Relaxed surfaces of Rb2B4O7 (P-1)

Miller indices refer to the conventional cell with roughly a = 6.7 Å, b = 9.9 Å, c = 10.6 Å, alpha = 89.3°, beta = 76.7°, gamma = 78.8°. A slab's termination, or an adsorbate's site, needn't be the most stable one. Unless it was free, the lattice is the bulk crystal's, which may come from another functional.

A (100) slab (32 B, 56 O and 16 Rb atoms), relaxed in r2SCAN:
104
Lattice="9.858 0 0 0.1377 10.6417 0 0 0 28.181" pbc="T T F"
O 2.213 6.484 8.249
O 0.291 7.775 8.496
Rb 5.516 1.659 8.642
B 1.655 7.702 8.612
Rb 1.138 0.729 8.746
O 8.59 2.27 8.682
O 3.504 4.694 9.038
B 3.254 6.035 9.062
O 2.404 8.688 9.149
Rb 0.34 4.532 9.185
Rb 6.606 5.622 9.406
B 9.302 8.375 9.445
O 4.781 9.133 9.441
O 9.102 9.703 9.424
O 3.916 6.918 9.851
B 3.641 8.394 9.927
O 6.798 10.23 9.875
B 8.334 2.202 9.982
O 3.095 2.537 10.041
B 6.002 9.137 10.064
B 3.52 3.897 10.275
O 8.729 7.523 10.356
B 8.176 10.313 10.443
O 8.055 3.399 10.672
O 8.355 1.035 10.761
O 4.914 3.901 10.812
O 6.429 8.11 10.887
O 2.788 0.415 11.072
B 3.002 1.836 11.325
O 2.604 4.562 11.265
O 3.357 8.72 11.344
B 7.828 8.155 11.421
O 8.256 9.501 11.662
B 5.211 2.958 11.771
B 3 9.948 11.871
B 7.671 3.667 12.049
O 4.269 2.016 12.109
O 1.892 2.444 12.126
B 1.806 3.812 12.113
O 7.375 5.149 12.076
O 6.412 2.929 12.412
Rb 1.059 7.451 12.432
Rb 4.753 6.313 12.461
O 7.946 7.384 12.665
B 8.095 6.021 12.823
O 0.978 4.524 12.929
O 8.663 3.34 13.039
Rb 5.965 10.545 12.983
Rb 9.698 0.789 13.228
O 2.648 10.018 13.192
B 9.567 4.24 13.679
O 8.963 5.61 13.812
O 3.641 8.078 14.37
B 3.037 9.449 14.502
Rb 2.768 2.257 14.953
O 0.098 3.67 14.989
O 3.941 10.349 15.142
Rb 6.639 3.143 15.198
O 1.768 9.164 15.252
B 4.509 7.667 15.358
O 4.658 6.305 15.516
Rb 1.687 6.238 15.749
Rb 7.851 7.376 15.72
O 6.054 0.118 15.769
O 0.716 0.602 16.055
O 8.197 1.03 16.072
O 5.229 8.539 16.105
B 0.94 9.876 16.068
B 4.933 10.021 16.132
B 9.604 3.74 16.31
B 7.255 0.088 16.41
O 4.348 4.187 16.519
O 9.247 4.969 16.837
B 4.776 5.533 16.76
B 9.464 1.211 16.856
O 0.142 9.127 16.916
O 9.678 2.631 17.109
O 6.175 5.578 17.294
O 4.112 2.011 17.42
O 7.69 9.787 17.369
O 4.549 10.29 17.509
B 4.428 3.376 17.738
O 3.875 6.166 17.825
B 9.084 9.792 17.906
O 9.372 0.509 18.14
B 6.602 4.551 18.118
B 4.132 0.845 18.199
O 5.806 3.459 18.306
B 8.963 5.294 18.254
O 8.688 6.77 18.33
O 7.823 4.555 18.74
B 3.302 5.313 18.736
O 3.503 3.985 18.757
Rb 5.998 8.066 18.775
O 0.342 5 19.032
Rb 2.406 9.156 18.996
B 9.35 7.653 19.119
O 9.1 8.994 19.143
Rb 1.47 2.318 19.435
O 3.876 0.777 19.499
Rb 6.95 1.388 19.539
B 1.091 5.986 19.569
O 2.455 5.914 19.685
O 0.534 7.205 19.932
